Relaxed point defects in Co2P3As (P21)

Each is one defect in a periodic cell, named by the atoms that it adds and removes. Nearby atoms may have rearranged, and its site needn't be the most stable one. Unless it was free, the lattice is the bulk crystal's, which may come from another functional.

One interstitial Co atom (As12Co25P36, charge +2, atomic moments summing to 1 μB), loosely relaxed in r2SCAN:
73
Lattice="0.899 0 10.3128 7.9801 -5.6051 -5.1419 7.9801 5.6051 -5.1419" pbc="T T T"
Co 13.355 -0.031 -7.919
P 12.7 -2.091 -7.343
As 12.98 0.73 -5.722
P 10.101 -3.548 -5.52
P 10.13 2.022 -5.498
Co 12.11 -2.762 -5.326
Co 9.479 0.027 -4.966
Co 15.064 0.061 -4.991
P 11.49 -0.76 -4.758
As 8.591 -2.076 -4.553
As 8.606 3.526 -4.571
P 6.191 2.109 -3.155
P 6.199 -3.501 -3.146
P 11.795 2.107 -3.148
P 8.882 0.714 -2.958
P 14.436 0.751 -2.954
P 8.892 -4.886 -2.94
Co 5.389 -0.019 -2.784
Co 10.977 -0.025 -2.784
Co 8.25 -2.829 -2.364
Co 8.235 2.774 -2.372
P 4.771 -2.098 -2.183
P 10.341 -2.091 -2.204
P 10.329 3.518 -2.226
P 7.428 -0.706 -1.995
P 13.009 -0.693 -1.992
P 7.412 4.901 -2.016
As 5.026 0.734 -0.58
As 10.642 0.683 -0.577
P 7.731 -3.552 -0.389
P 7.714 2.042 -0.41
P 13.361 2.024 -0.368
Co 4.146 -2.763 -0.17
Co 9.75 -2.771 -0.185
Co 9.743 2.82 -0.232
Co 1.51 0.047 0.177
Co 7.129 0.038 0.187
Co 12.745 0.02 0.194
P 9.062 4.901 0.315
P 3.543 -0.756 0.412
P 9.117 -0.798 0.361
P 14.759 -0.746 0.427
As 6.249 -2.073 0.598
As 11.86 -2.094 0.594
As 6.238 3.534 0.58
P 9.759 1.735 1.832
P 9.424 -3.467 2.01
P 3.827 2.113 1.986
Co 9.66 3.764 1.996
P 12.172 0.646 2.236
P 6.56 0.734 2.2
Co 8.491 -5.469 2.433
Co 8.665 -0.059 2.36
Co 3.007 -0.015 2.364
Co 5.847 -2.805 2.799
Co 11.503 -2.843 2.805
Co 11.591 2.71 2.838
Co 5.885 2.792 2.781
P 7.958 -2.076 2.969
P 7.833 3.732 3.058
P 10.703 -0.764 3.201
P 5.063 -0.677 3.155
As 8.26 -4.838 4.627
As 2.671 0.742 4.562
As 8.288 0.745 4.556
P 5.385 2.052 4.765
Co 7.369 -2.742 4.997
Co 7.392 2.859 4.986
Co 4.765 0.049 5.337
P 6.784 -0.732 5.546
As 3.876 -2.045 5.709
P 4.211 0.733 7.356
P 2.878 -0.703 8.45

One interstitial Co atom (As12Co25P36, charge -2, atomic moments summing to 0.9 μB), loosely relaxed in r2SCAN:
73
Lattice="0.899 0 10.3128 7.9801 -5.6051 -5.1419 7.9801 5.6051 -5.1419" pbc="T T T"
Co 13.367 -0.033 -7.896
P 12.689 -2.095 -7.338
As 12.992 0.725 -5.709
P 10.086 -3.562 -5.541
P 10.132 2.037 -5.506
Co 12.08 -2.768 -5.321
Co 12.122 2.838 -5.296
Co 9.491 0.025 -4.983
Co 15.094 0.041 -4.97
P 11.483 -0.755 -4.741
As 8.604 -2.09 -4.572
As 8.616 3.527 -4.606
P 6.142 2.096 -3.167
P 6.191 -3.507 -3.143
P 11.792 2.093 -3.122
P 8.896 -4.901 -2.951
P 8.891 0.695 -2.99
P 14.518 0.704 -2.931
Co 5.36 -0.039 -2.772
Co 10.983 -0.034 -2.744
Co 8.229 2.777 -2.461
Co 8.239 -2.839 -2.382
P 4.746 -2.096 -2.184
P 10.331 -2.1 -2.178
P 10.32 3.497 -2.175
P 7.414 -0.725 -2.052
P 13.038 -0.712 -1.992
P 7.435 4.896 -2.008
As 4.96 0.722 -0.588
P 7.752 1.919 -0.647
As 10.616 0.697 -0.535
P 7.748 -3.566 -0.39
P 13.359 2.029 -0.374
Co 9.749 -2.77 -0.15
Co 9.773 2.829 -0.141
Co 7.084 -0.012 0.047
Co 1.495 0.03 0.159
Co 12.739 0.023 0.188
P 3.5 -0.76 0.4
P 9.096 -0.77 0.446
P 14.746 -0.764 0.426
P 9.124 4.838 0.418
As 6.253 -2.093 0.579
As 11.862 -2.097 0.59
As 6.157 3.591 0.581
Co 7.698 2.125 1.368
P 9.439 -3.497 2.019
P 3.806 2.094 1.998
P 6.514 0.604 2.21
P 12.192 0.69 2.226
P 9.613 2.063 2.18
Co 2.996 -0.043 2.39
Co 8.639 5.591 2.407
Co 8.681 -0.048 2.483
Co 5.866 -2.844 2.785
Co 11.497 -2.833 2.786
Co 5.795 2.775 2.796
Co 11.569 2.766 2.815
P 7.973 -2.092 2.976
P 8.013 3.531 3.019
P 5.014 -0.749 3.177
P 10.716 -0.714 3.178
As 8.266 -4.884 4.599
As 2.643 0.716 4.588
As 8.26 0.722 4.645
P 5.381 2.034 4.763
Co 7.388 -2.773 5.007
Co 7.385 2.836 5.046
Co 4.751 0.016 5.327
P 6.76 -0.768 5.57
As 3.89 -2.103 5.749
P 4.179 0.707 7.359
P 2.727 -0.697 8.31

One interstitial As atom (As13Co24P36, charge +1), loosely relaxed in r2SCAN:
73
Lattice="0.899 0 10.3128 7.9801 -5.6051 -5.1419 7.9801 5.6051 -5.1419" pbc="T T T"
Co 13.395 -0.026 -7.854
P 12.708 -2.087 -7.3
P 10.099 -3.565 -5.513
As 12.967 0.68 -5.54
P 10.083 2.057 -5.483
Co 12.105 -2.77 -5.288
Co 12.052 2.87 -5.196
Co 15.087 -0.05 -4.87
Co 9.477 0.048 -4.932
P 11.442 -0.812 -4.686
As 8.609 -2.051 -4.576
As 8.599 3.527 -4.531
P 6.841 -3.972 -3.746
P 6.201 2.127 -3.132
P 11.807 2.121 -3.071
P 8.837 -4.885 -2.965
P 8.912 0.733 -2.912
P 14.498 0.689 -2.882
Co 5.362 0.009 -2.75
Co 11 -0.018 -2.728
Co 8.31 -2.755 -2.373
Co 8.26 2.777 -2.319
P 10.381 -2.08 -2.154
P 4.563 -1.897 -2.068
P 10.352 3.531 -2.149
P 6.083 -3.358 -1.972
P 7.439 -0.649 -1.967
P 13.042 -0.714 -1.931
P 7.443 4.862 -1.892
As 5.027 0.739 -0.53
As 10.669 0.738 -0.534
P 7.764 2.041 -0.339
P 13.389 2.06 -0.316
As 7.748 -3.572 -0.242
Co 9.827 -2.725 -0.138
Co 9.774 2.839 -0.144
Co 1.516 0.029 0.167
Co 7.135 0.048 0.226
Co 12.779 0.045 0.249
P 14.759 -0.767 0.406
P 9.166 -0.734 0.421
P 9.153 4.833 0.39
P 3.502 -0.732 0.457
As 11.902 -2.072 0.646
As 6.241 3.479 0.643
As 6.186 -2.009 0.73
P 9.464 -3.493 2.002
P 3.839 2.103 2.037
P 9.454 2.102 2.026
P 6.549 0.713 2.258
P 12.173 0.725 2.261
Co 8.627 5.543 2.332
Co 3.024 -0.008 2.41
Co 8.646 -0.012 2.394
Co 5.878 -2.825 2.849
Co 11.508 -2.818 2.829
Co 5.888 2.763 2.837
Co 11.506 2.786 2.84
P 8.002 -2.073 2.92
P 7.985 3.494 2.966
P 5.062 -0.693 3.212
P 10.697 -0.683 3.195
As 8.34 -4.961 4.429
As 2.676 0.741 4.588
As 8.269 0.716 4.607
P 5.393 2.041 4.814
Co 7.437 -2.758 4.868
Co 7.4 2.838 5.003
Co 4.773 0.039 5.38
P 6.776 -0.783 5.578
As 3.895 -2.082 5.773
P 4.158 0.735 7.37
P 2.687 -0.693 8.313

One interstitial As atom (As13Co24P36, charge +3), loosely relaxed in r2SCAN:
73
Lattice="0.899 0 10.3128 7.9801 -5.6051 -5.1419 7.9801 5.6051 -5.1419" pbc="T T T"
Co 13.344 -0.066 -7.905
P 12.693 -2.123 -7.324
As 12.974 0.672 -5.705
P 10.141 -3.639 -5.528
P 10.103 2.022 -5.526
Co 12.122 -2.815 -5.316
Co 12.102 2.817 -5.322
Co 9.52 0.013 -4.994
Co 15.064 -0.1 -4.901
P 11.499 -0.805 -4.752
As 8.611 -2.123 -4.66
As 8.601 3.487 -4.541
P 6.138 -3.552 -3.179
P 6.151 2.088 -3.143
P 11.803 2.072 -3.132
P 8.945 0.746 -3.012
P 8.887 -4.964 -2.946
P 14.491 0.646 -2.879
P 7.356 -0.744 -2.753
Co 5.299 -0.055 -2.807
Co 10.972 -0.071 -2.763
Co 8.232 -2.87 -2.457
Co 8.229 2.712 -2.336
P 4.687 -2.122 -2.214
P 10.387 -2.148 -2.232
P 10.335 3.485 -2.178
P 7.394 4.823 -1.968
P 13.029 -0.745 -1.936
P 7.837 -1.432 -0.832
As 5.09 0.68 -0.579
As 10.703 0.752 -0.586
As 7.77 -3.736 -0.346
P 7.751 2.005 -0.319
P 13.355 2.017 -0.323
Co 9.751 -2.709 -0.166
Co 9.759 2.818 -0.157
Co 1.508 -0.009 0.194
Co 12.75 0.016 0.229
P 3.521 -0.769 0.39
P 14.756 -0.783 0.429
Co 7.128 0.075 0.436
P 9.131 4.803 0.434
As 11.877 -2.088 0.648
P 9.314 -0.652 0.581
As 6.222 3.438 0.639
As 6.086 -2.08 0.72
P 9.437 -3.522 2.047
P 3.849 2.05 1.998
P 9.444 2.096 2.046
P 12.155 0.689 2.243
Co 3.007 -0.058 2.385
P 6.521 0.708 2.363
Co 8.613 5.542 2.401
Co 8.638 -0.036 2.474
Co 5.88 -2.876 2.844
Co 11.496 -2.866 2.819
Co 11.494 2.751 2.821
Co 5.87 2.75 2.852
P 7.994 -2.115 3.002
P 7.965 3.489 2.992
P 5.037 -0.73 3.23
P 10.715 -0.731 3.198
As 8.273 -4.92 4.596
As 2.647 0.704 4.579
As 8.277 0.722 4.62
P 5.366 2.027 4.816
Co 7.38 -2.809 4.971
Co 7.382 2.821 5.015
Co 4.737 0.021 5.376
P 6.73 -0.794 5.492
As 3.869 -2.101 5.775
P 4.132 0.684 7.384
P 2.683 -0.743 8.332

One interstitial As atom (As13Co24P36, charge +5), loosely relaxed in r2SCAN:
73
Lattice="0.899 0 10.3128 7.9801 -5.6051 -5.1419 7.9801 5.6051 -5.1419" pbc="T T T"
Co 13.375 -0.075 -7.943
P 12.699 -2.11 -7.34
As 13.055 0.609 -5.723
P 10.108 -3.569 -5.486
P 10.136 2.023 -5.513
Co 12.117 -2.761 -5.315
Co 15.105 -0.066 -4.881
Co 9.502 0.031 -4.944
P 11.465 -0.794 -4.726
As 8.609 -2.077 -4.524
As 8.636 3.502 -4.54
P 6.304 -3.771 -3.432
P 6.205 2.129 -3.158
P 11.844 2.08 -3.142
P 8.907 -4.948 -2.902
P 8.944 0.718 -2.949
P 14.497 0.653 -2.87
Co 5.336 0.046 -2.791
Co 11.003 -0.04 -2.77
Co 8.195 -2.861 -2.326
P 4.363 -1.767 -2.296
Co 8.264 2.745 -2.334
P 10.37 -2.091 -2.174
P 10.365 3.501 -2.202
P 13.04 -0.746 -1.937
P 7.375 -0.6 -1.937
P 7.432 4.849 -1.934
P 6.111 -2.757 -1.543
As 10.672 0.725 -0.576
As 5.058 0.752 -0.555
P 7.775 2.049 -0.339
P 13.356 2.017 -0.344
Co 4.241 -2.755 -0.215
Co 9.853 -2.721 -0.175
Co 9.788 2.831 -0.168
As 7.888 -3.643 -0.096
Co 1.53 0.015 0.201
Co 12.763 0.018 0.227
Co 7.155 0.058 0.23
P 14.763 -0.8 0.38
P 3.553 -0.744 0.414
P 9.186 -0.732 0.415
P 9.163 4.821 0.412
As 11.913 -2.083 0.643
As 6.241 3.469 0.639
As 6.317 -1.974 0.84
P 3.831 2.095 2.003
P 9.439 2.086 2.001
P 9.463 -3.512 2.075
P 12.16 0.687 2.228
P 6.552 0.72 2.26
Co 3.027 -0.034 2.384
Co 8.647 -0.033 2.394
Co 8.628 5.55 2.389
Co 11.492 -2.826 2.83
Co 11.477 2.749 2.821
Co 5.887 2.758 2.824
Co 5.884 -2.853 2.858
P 8.017 -2.089 3.005
P 7.986 3.491 2.97
P 5.06 -0.694 3.205
P 10.694 -0.706 3.196
As 8.318 -4.932 4.562
As 2.689 0.727 4.579
As 8.299 0.725 4.593
P 5.405 2.038 4.802
Co 7.408 -2.776 4.982
Co 7.42 2.822 4.988
Co 4.774 0.042 5.358
P 6.786 -0.742 5.546
As 3.892 -2.084 5.698
P 4.13 0.753 7.352
P 2.669 -0.686 8.341

One interstitial As atom (As13Co24P36, charge -1), loosely relaxed in r2SCAN:
73
Lattice="0.899 0 10.3128 7.9801 -5.6051 -5.1419 7.9801 5.6051 -5.1419" pbc="T T T"
Co 13.319 0.011 -7.918
P 12.673 -2.064 -7.345
As 12.96 0.753 -5.739
P 10.073 -3.529 -5.561
Co 12.061 -2.745 -5.352
P 10.117 2.035 -5.441
Co 9.459 0.035 -4.965
Co 15.069 0.07 -5.002
P 11.459 -0.744 -4.789
As 8.573 -2.068 -4.586
As 8.637 3.601 -4.4
P 6.155 -3.469 -3.168
P 11.773 2.133 -3.157
P 6.174 2.118 -3.076
P 8.862 -4.868 -2.951
P 14.443 0.778 -3.003
P 8.852 0.719 -2.947
Co 5.352 -0.001 -2.783
Co 10.94 -0.008 -2.819
Co 8.202 -2.812 -2.392
P 10.289 -2.079 -2.25
Co 8.225 2.787 -2.313
P 4.715 -2.065 -2.216
P 10.318 3.543 -2.217
P 12.954 -0.676 -2.054
P 7.386 -0.691 -2.019
P 7.396 4.929 -1.994
As 4.986 0.749 -0.604
As 10.629 0.714 -0.645
P 7.719 -3.537 -0.412
P 7.697 2.059 -0.395
P 13.339 2.058 -0.408
Co 4.13 -2.728 -0.178
Co 9.731 -2.746 -0.224
Co 9.731 2.862 -0.22
Co 7.099 0.042 0.143
Co 12.722 0.04 0.142
Co 1.49 0.072 0.174
P 9.098 -0.765 0.331
P 3.502 -0.724 0.371
P 14.748 -0.735 0.433
P 9.102 4.879 0.39
As 11.861 -2.091 0.536
As 6.192 3.55 0.495
As 6.226 -2.063 0.563
P 9.641 1.82 1.684
P 3.717 2.111 1.934
P 9.416 -3.439 1.958
P 12.132 0.712 2.158
P 6.5 0.753 2.159
Co 8.568 -5.476 2.337
Co 8.618 -0.068 2.32
Co 2.97 0 2.348
Co 5.693 2.765 2.614
Co 11.571 2.806 2.663
Co 5.845 -2.797 2.759
Co 11.475 -2.813 2.757
P 7.938 -2.07 2.928
P 5.039 -0.66 3.123
As 7.613 3.831 3.062
P 10.661 -0.705 3.152
P 9.511 2.778 3.518
As 8.268 -4.828 4.597
As 2.64 0.745 4.554
As 8.265 0.741 4.58
P 5.423 2.093 4.699
Co 7.359 -2.73 4.961
Co 7.411 2.856 5.214
Co 4.75 0.068 5.288
P 6.733 -0.734 5.541
As 3.871 -2.047 5.664
P 4.176 0.747 7.311
P 2.62 -0.63 8.275

One interstitial As atom (As13Co24P36, charge +2, atomic moments summing to 0.9 μB), loosely relaxed in r2SCAN:
73
Lattice="0.899 0 10.3128 7.9801 -5.6051 -5.1419 7.9801 5.6051 -5.1419" pbc="T T T"
Co 13.427 0 -7.878
P 12.715 -2.081 -7.303
P 10.101 -3.568 -5.508
As 12.98 0.692 -5.53
P 10.081 2.056 -5.486
Co 12.106 -2.766 -5.29
Co 12.052 2.871 -5.194
Co 15.09 -0.05 -4.87
Co 9.478 0.048 -4.936
P 11.435 -0.815 -4.699
As 8.61 -2.048 -4.576
As 8.598 3.52 -4.529
P 6.827 -3.953 -3.743
P 6.204 2.124 -3.133
P 11.809 2.121 -3.069
P 8.86 -4.917 -2.939
P 8.912 0.731 -2.916
P 14.497 0.69 -2.88
Co 5.363 0.007 -2.749
Co 11.001 -0.019 -2.739
Co 8.278 -2.787 -2.371
Co 8.26 2.773 -2.32
P 10.377 -2.084 -2.164
P 4.544 -1.886 -2.069
P 10.352 3.529 -2.148
P 6.051 -3.357 -1.974
P 7.434 -0.65 -1.967
P 13.041 -0.716 -1.933
P 7.449 4.855 -1.889
As 5.03 0.742 -0.529
As 10.669 0.739 -0.54
P 7.766 2.038 -0.339
P 13.383 2.063 -0.321
As 7.76 -3.574 -0.217
Co 9.824 -2.726 -0.151
Co 9.775 2.839 -0.144
Co 1.511 0.025 0.181
Co 7.137 0.045 0.224
Co 12.777 0.046 0.25
P 14.754 -0.774 0.395
P 9.166 -0.733 0.417
P 9.156 4.832 0.395
P 3.507 -0.732 0.455
As 11.901 -2.071 0.645
As 6.244 3.478 0.643
As 6.191 -2.007 0.736
P 9.469 -3.489 2.008
P 3.837 2.104 2.03
P 9.453 2.102 2.025
P 12.171 0.731 2.249
P 6.549 0.716 2.257
Co 8.631 5.548 2.339
Co 3.017 -0.005 2.408
Co 8.647 -0.012 2.392
Co 5.878 -2.825 2.849
Co 11.511 -2.812 2.831
Co 5.886 2.765 2.835
Co 11.504 2.784 2.842
P 8 -2.07 2.918
P 7.986 3.494 2.968
P 5.063 -0.692 3.213
P 10.7 -0.681 3.193
As 8.336 -4.965 4.44
As 2.681 0.738 4.592
As 8.269 0.719 4.603
P 5.393 2.04 4.814
Co 7.436 -2.758 4.87
Co 7.399 2.837 5.004
Co 4.774 0.04 5.382
P 6.776 -0.781 5.576
As 3.895 -2.079 5.773
P 4.158 0.738 7.372
P 2.687 -0.693 8.319

One interstitial As atom (As13Co24P36, charge +4, atomic moments summing to 0.9 μB), loosely relaxed in r2SCAN:
73
Lattice="0.899 0 10.3128 7.9801 -5.6051 -5.1419 7.9801 5.6051 -5.1419" pbc="T T T"
Co 13.342 -0.064 -7.905
P 12.691 -2.121 -7.326
As 12.968 0.671 -5.704
P 10.141 -3.638 -5.525
P 10.095 2.024 -5.526
Co 12.116 -2.811 -5.319
Co 12.098 2.815 -5.324
Co 9.504 0.015 -4.98
Co 15.057 -0.111 -4.897
P 11.492 -0.804 -4.75
As 8.602 -2.123 -4.651
As 8.596 3.493 -4.546
P 6.136 -3.555 -3.18
P 6.155 2.093 -3.147
P 11.805 2.076 -3.133
P 8.96 0.765 -2.997
P 8.879 -4.964 -2.947
P 14.49 0.643 -2.876
Co 5.319 -0.056 -2.808
Co 10.977 -0.064 -2.763
P 7.375 -0.721 -2.724
Co 8.226 -2.861 -2.433
Co 8.233 2.725 -2.34
P 4.689 -2.124 -2.217
P 10.4 -2.135 -2.23
P 10.337 3.492 -2.179
P 7.387 4.824 -1.97
P 13.032 -0.748 -1.934
P 7.881 -1.496 -0.775
As 5.064 0.684 -0.589
As 10.712 0.763 -0.591
As 7.774 -3.764 -0.337
P 7.751 2.017 -0.331
P 13.355 2.017 -0.322
Co 9.753 -2.714 -0.179
Co 9.758 2.82 -0.158
Co 1.501 -0.003 0.193
Co 12.75 0.016 0.23
P 3.513 -0.771 0.388
P 14.754 -0.784 0.429
Co 7.117 0.066 0.386
P 9.129 4.799 0.438
As 11.882 -2.09 0.65
P 9.343 -0.641 0.592
As 6.216 3.434 0.635
As 6.072 -2.078 0.726
P 9.437 -3.528 2.049
P 3.846 2.052 1.994
P 9.443 2.098 2.044
P 12.152 0.69 2.244
P 6.523 0.699 2.343
Co 3.004 -0.048 2.385
Co 8.614 5.541 2.401
Co 8.634 -0.04 2.464
Co 5.881 -2.877 2.844
Co 11.492 -2.864 2.821
Co 5.872 2.744 2.842
Co 11.49 2.751 2.822
P 7.992 -2.119 2.995
P 7.966 3.489 2.992
P 5.036 -0.734 3.223
P 10.714 -0.731 3.208
As 8.268 -4.919 4.594
As 2.652 0.698 4.58
As 8.27 0.726 4.611
P 5.369 2.022 4.81
Co 7.382 -2.808 4.974
Co 7.38 2.821 5.011
Co 4.74 0.019 5.375
P 6.729 -0.794 5.479
As 3.871 -2.102 5.777
P 4.138 0.685 7.387
P 2.686 -0.744 8.332

One interstitial P atom (As12Co24P37, charge +1), loosely relaxed in r2SCAN:
73
Lattice="0.899 0 10.3128 7.9801 -5.6051 -5.1419 7.9801 5.6051 -5.1419" pbc="T T T"
Co 13.396 -0.028 -7.857
P 12.707 -2.087 -7.3
P 10.1 -3.563 -5.513
As 12.969 0.684 -5.542
P 10.089 2.056 -5.48
Co 12.108 -2.766 -5.286
Co 12.061 2.868 -5.191
Co 9.477 0.047 -4.928
Co 15.107 0.003 -4.888
P 11.444 -0.81 -4.682
As 8.61 -2.055 -4.562
As 8.6 3.526 -4.532
P 6.829 -3.969 -3.724
P 6.2 2.127 -3.132
P 11.808 2.121 -3.066
P 8.837 -4.889 -2.966
P 8.911 0.732 -2.909
P 14.51 0.704 -2.89
Co 5.361 0.009 -2.748
Co 10.998 -0.02 -2.723
Co 8.308 -2.769 -2.335
Co 8.261 2.778 -2.318
P 10.378 -2.083 -2.148
P 4.577 -1.901 -2.062
P 10.352 3.531 -2.146
P 7.434 -0.647 -1.96
P 6.117 -3.347 -1.923
P 13.048 -0.708 -1.939
P 7.448 4.867 -1.896
As 5.028 0.739 -0.526
As 10.66 0.731 -0.529
P 7.729 -3.569 -0.292
P 7.76 2.047 -0.337
P 13.386 2.059 -0.319
Co 9.758 -2.75 -0.145
Co 9.77 2.837 -0.141
Co 1.519 0.029 0.167
Co 7.136 0.047 0.228
Co 12.773 0.041 0.245
P 14.756 -0.767 0.405
P 9.152 -0.744 0.423
P 9.154 4.838 0.39
P 3.508 -0.734 0.46
As 11.872 -2.079 0.634
As 6.251 3.503 0.638
As 6.237 -2.049 0.709
P 9.454 -3.495 1.989
P 3.839 2.104 2.039
P 9.457 2.102 2.029
P 6.546 0.714 2.255
P 12.176 0.725 2.261
Co 8.629 5.55 2.332
Co 3.023 -0.007 2.41
Co 8.646 -0.013 2.398
Co 5.883 -2.827 2.846
Co 11.504 -2.817 2.828
Co 5.89 2.769 2.832
Co 11.514 2.785 2.842
P 8.004 -2.076 2.923
P 7.987 3.499 2.965
P 5.065 -0.694 3.207
P 10.697 -0.683 3.196
As 8.341 -4.958 4.435
As 2.664 0.736 4.588
As 8.268 0.717 4.609
P 5.385 2.044 4.808
Co 7.435 -2.759 4.879
Co 7.395 2.839 5.003
Co 4.771 0.041 5.376
P 6.774 -0.782 5.579
As 3.895 -2.081 5.773
P 4.157 0.737 7.368
P 2.69 -0.692 8.313

One interstitial P atom (As12Co24P37, charge +3), loosely relaxed in r2SCAN:
73
Lattice="0.899 0 10.3128 7.9801 -5.6051 -5.1419 7.9801 5.6051 -5.1419" pbc="T T T"
Co 13.353 -0.018 -7.927
P 12.693 -2.084 -7.356
As 13 0.738 -5.739
P 10.102 -3.557 -5.533
P 10.125 2.033 -5.474
Co 12.108 -2.751 -5.339
Co 15.091 0.043 -4.959
Co 9.488 0.018 -4.943
P 11.495 -0.754 -4.781
As 8.603 -2.094 -4.558
As 8.593 3.545 -4.595
P 6.189 -3.503 -3.153
P 6.145 2.112 -3.178
P 11.812 2.123 -3.214
P 8.898 -4.88 -2.955
P 8.861 0.716 -2.97
P 14.506 0.713 -2.935
Co 5.359 -0.025 -2.788
Co 10.971 -0.038 -2.809
Co 8.242 -2.827 -2.36
Co 8.218 2.792 -2.448
P 10.33 3.548 -2.33
P 4.74 -2.083 -2.217
P 10.333 -2.1 -2.218
P 7.411 -0.698 -2.02
P 13.038 -0.714 -1.986
P 7.417 4.92 -2.019
As 10.875 0.831 -0.753
As 5.004 0.753 -0.615
P 7.59 2.173 -0.533
P 7.726 -3.567 -0.402
Co 9.774 2.912 -0.399
P 13.355 2.075 -0.349
Co 9.753 -2.778 -0.177
Co 4.139 -2.747 -0.21
Co 1.508 0.046 0.159
Co 12.753 0.046 0.208
Co 7.145 0.081 0.182
P 3.522 -0.737 0.363
P 14.752 -0.75 0.415
P 9.122 4.846 0.356
P 8.986 -0.968 0.511
As 6.231 -2.084 0.594
As 11.865 -2.079 0.603
As 6.184 3.57 0.623
P 9.083 1.221 0.735
P 9.459 -3.539 2.019
P 3.821 2.106 1.977
P 12.178 0.709 2.24
Co 3.005 -0.008 2.332
P 6.48 0.675 2.261
Co 8.63 5.552 2.367
Co 8.628 -0.075 2.494
P 9.503 2.049 2.666
Co 5.871 -2.832 2.788
Co 11.497 -2.837 2.801
Co 5.889 2.758 2.793
Co 11.546 2.772 2.834
P 7.973 -2.146 2.988
P 7.925 3.556 3.007
P 5.02 -0.724 3.166
P 10.722 -0.729 3.215
As 2.653 0.715 4.548
As 8.276 -4.881 4.58
As 8.261 0.719 4.693
P 5.363 2.043 4.784
Co 7.384 -2.774 4.987
Co 7.354 2.85 5.005
Co 4.739 0.03 5.343
P 6.729 -0.793 5.562
As 3.817 -2.085 5.759
P 4.164 0.715 7.353
P 2.718 -0.692 8.312

One interstitial P atom (As12Co24P37, charge -1), loosely relaxed in r2SCAN:
73
Lattice="0.899 0 10.3128 7.9801 -5.6051 -5.1419 7.9801 5.6051 -5.1419" pbc="T T T"
Co 13.365 -0.031 -7.935
P 12.683 -2.089 -7.367
As 13.004 0.717 -5.741
P 10.08 -3.572 -5.571
Co 12.061 -2.76 -5.361
P 10.145 2.029 -5.435
Co 15.102 0.019 -4.995
Co 9.484 -0.005 -4.946
P 11.488 -0.763 -4.768
As 8.599 -2.111 -4.575
As 8.588 3.537 -4.552
P 6.219 -3.514 -3.161
P 6.161 2.11 -3.171
P 11.818 2.094 -3.172
P 8.902 -4.9 -2.97
P 14.527 0.692 -2.959
P 8.902 0.708 -2.95
Co 5.382 -0.028 -2.787
Co 10.998 -0.039 -2.783
Co 8.254 -2.842 -2.379
Co 8.227 2.782 -2.419
P 10.35 3.522 -2.287
P 4.811 -2.091 -2.192
P 10.338 -2.096 -2.21
P 7.43 -0.711 -2.015
P 13.038 -0.721 -2.004
P 7.43 4.899 -2.032
As 4.975 0.728 -0.619
As 10.64 0.729 -0.604
P 7.545 2.074 -0.537
P 7.75 -3.574 -0.4
P 13.351 2.036 -0.394
Co 9.803 2.877 -0.328
Co 4.173 -2.77 -0.178
Co 9.751 -2.767 -0.184
Co 1.503 0.025 0.136
Co 7.096 0.024 0.138
Co 12.736 0.026 0.166
P 9.153 4.85 0.341
P 3.513 -0.766 0.365
P 9.119 -0.762 0.383
P 14.735 -0.782 0.394
As 6.14 3.554 0.549
As 6.258 -2.097 0.578
As 11.861 -2.097 0.569
P 8.709 2.052 1.259
P 9.443 -3.505 1.982
P 3.794 2.107 1.954
P 6.451 0.665 2.194
P 12.195 0.722 2.192
Co 3.008 -0.02 2.327
Co 8.628 0.018 2.405
Co 8.643 5.541 2.353
Co 5.805 2.75 2.732
Co 5.882 -2.847 2.766
Co 11.485 -2.838 2.76
Co 11.679 2.795 2.796
P 7.952 3.48 2.908
P 7.979 -2.106 2.961
P 9.731 2.043 3.073
P 5.022 -0.741 3.158
P 10.711 -0.71 3.161
As 2.662 0.728 4.533
As 8.267 -4.914 4.558
As 8.235 0.679 4.688
P 5.367 2.038 4.733
Co 7.385 -2.794 4.982
Co 7.352 2.814 5.041
Co 4.743 0.008 5.317
P 6.72 -0.825 5.559
As 3.837 -2.125 5.736
P 4.178 0.707 7.327
P 2.743 -0.709 8.284

One interstitial P atom (As12Co24P37, charge +2, atomic moments summing to 0.9 μB), loosely relaxed in r2SCAN:
73
Lattice="0.899 0 10.3128 7.9801 -5.6051 -5.1419 7.9801 5.6051 -5.1419" pbc="T T T"
Co 13.429 0.001 -7.878
P 12.715 -2.08 -7.302
P 10.101 -3.567 -5.509
As 12.978 0.695 -5.528
P 10.086 2.056 -5.483
Co 12.108 -2.762 -5.287
Co 12.059 2.869 -5.186
Co 9.478 0.048 -4.932
Co 15.11 0.004 -4.889
P 11.435 -0.815 -4.693
As 8.61 -2.051 -4.566
As 8.598 3.52 -4.53
P 6.81 -3.942 -3.724
P 6.202 2.124 -3.132
P 11.81 2.122 -3.064
P 8.866 -4.921 -2.938
P 8.911 0.73 -2.913
P 14.509 0.706 -2.889
Co 5.364 0.005 -2.748
Co 10.999 -0.021 -2.731
Co 8.281 -2.803 -2.343
Co 8.26 2.774 -2.318
P 10.373 -2.087 -2.156
P 4.56 -1.893 -2.062
P 10.352 3.527 -2.144
P 7.432 -0.649 -1.961
P 6.088 -3.351 -1.922
P 13.047 -0.709 -1.942
P 7.453 4.862 -1.892
As 5.031 0.74 -0.525
As 10.66 0.732 -0.534
P 7.741 -3.57 -0.269
P 7.761 2.044 -0.336
P 13.38 2.063 -0.327
Co 9.755 -2.751 -0.156
Co 9.77 2.838 -0.14
Co 1.513 0.025 0.182
Co 7.137 0.044 0.224
Co 12.771 0.045 0.245
P 14.75 -0.774 0.396
P 9.152 -0.743 0.419
P 9.156 4.837 0.397
P 3.511 -0.735 0.459
As 11.872 -2.076 0.633
As 6.254 3.502 0.639
As 6.242 -2.046 0.711
P 9.459 -3.492 1.995
P 3.838 2.105 2.033
P 9.456 2.103 2.029
P 12.174 0.729 2.25
P 6.547 0.716 2.253
Co 8.634 5.556 2.34
Co 3.016 -0.005 2.41
Co 8.647 -0.012 2.396
Co 5.884 -2.827 2.843
Co 11.509 -2.812 2.829
Co 5.887 2.771 2.831
Co 11.514 2.783 2.844
P 8.003 -2.072 2.918
P 7.987 3.498 2.967
P 5.066 -0.693 3.208
P 10.7 -0.682 3.194
As 8.334 -4.964 4.45
As 2.671 0.734 4.596
As 8.268 0.719 4.605
P 5.385 2.043 4.808
Co 7.435 -2.758 4.877
Co 7.393 2.838 5.005
Co 4.772 0.041 5.379
P 6.774 -0.78 5.575
As 3.894 -2.08 5.773
P 4.159 0.738 7.371
P 2.691 -0.693 8.32
